Crystal record: RbBTiO4 (F-43m)

This crystal was modelled from NaBTiO4 (I-4; itself a constructed crystal) by replacing Na by Rb.

Method
Structure relaxed by r2SCAN in the program VASP. Also run on that structure: the hybrid HSE06 (Quantum ESPRESSO).

Computing times, on virtual CPUs of a shared Intel Xeon server
Method | k-points | One run
r2SCAN (VASP) | 7×7×7 | not given
SCAN (VASP) | 7×7×7 | not given
TASK (VASP) | 7×7×7 | not given
DD-r2SCANH (VASP) | 4×4×4 | not given
HSE06 (Quantum ESPRESSO) | 4×4×4 | 7.1 min on 16 CPUs
HSE06+BSE (VASP) | 7×7×7 | not given
One run is the wall time to compute the 7-atom cell from scratch, at fixed geometry with those k-points, plus any analysis of its bands, orbitals and charges, which differs between methods. One run of DD-r2SCANH (VASP) leaves out the run for its permittivity. The time of a method with +BSE in its name includes its semilocal bands and screening, but not the run whose gap it borrows.

For the thermal conductivity, force constants were fitted to randomly displaced supercells, with k-meshes of their own, for the phonons' Boltzmann equation with three-phonon, four-phonon and isotope scattering. The crystal is perfect, ordered and at its 0 K volume, and conduction and scattering by electrons are left out. With r2SCAN or PBEsol, half of about 90 measured crystals came within a fifth and nine in ten within a factor of 2, not counting the softest and most anharmonic, for which no value is given. Heat that tunnels between modes is added, by Wigner's formula. Where no program gave Born charges under r2SCAN, PBEsol's were used, which in eleven tests changed a value by up to 4%. Where vibrations are sensitive to thermal motion, as here, PBEsol has typically come out a sixth too low. A learned potential lacks long-range dipole forces, and is typically 10 to 25% from DFT.

Properties
Band gap (eV): r2SCAN gives 4.44, HSE06 gives 5.69
Formation energy (eV/atom): r2SCAN gives −2.853
Volume per atom (Å³): r2SCAN gives 15.43
Mean lattice thermal conductivity at 300 K (W/(m K)): r2SCAN gives 3.78

In r2SCAN the gap is indirect; the valence edge is mainly O p; the conduction edge is mainly Ti d. The hybrid DD-r2SCANH in the program VASP disagrees on the band gap, giving 7.33 eV. Excitons were added by the Bethe-Salpeter equation (HSE06+BSE, in VASP), on PBEsol bands moved rigidly to the gap of HSE06. In tests, such excitons' binding energies lay up to 35% above those of published calculations. The ions are held still. In a polar crystal their screening weakens the real binding, at times severalfold if it is well under 1 eV. The equation's k-mesh and limited bands can put its refractive index 5% off, or 10% near the absorption edge. HSE06's gap is often 1 to 3 eV too narrow in a wide-gap crystal, and about 1 eV in a thin film, which puts the excitons too low by as much, and an index up to 15% too high. In HSE06+BSE, the lowest direct exciton's binding energy is 1.73 eV, the lowest bright exciton's energy is 4.38 eV and the mean refractive index at 589 nm is 1.85. The binding energy counts from the smallest direct gap, and that exciton is dark or weak.

Stability
At 0 K, r2SCAN finds no imaginary vibration at the zone centre.

Structure
data_RbBTiO4
_symmetry_space_group_name_H-M 'F-43m'
_symmetry_Int_Tables_number 216
_cell_length_a 7.56
_cell_length_b 7.56
_cell_length_c 7.56
_cell_angle_alpha 90
_cell_angle_beta 90
_cell_angle_gamma 90
loop_
_atom_site_label
_atom_site_fract_x
_atom_site_fract_y
_atom_site_fract_z
B1 0.25 0.25 0.75
O1 0.1377 0.1377 0.6377
Rb1 0 0 0
Ti1 0 0 0.5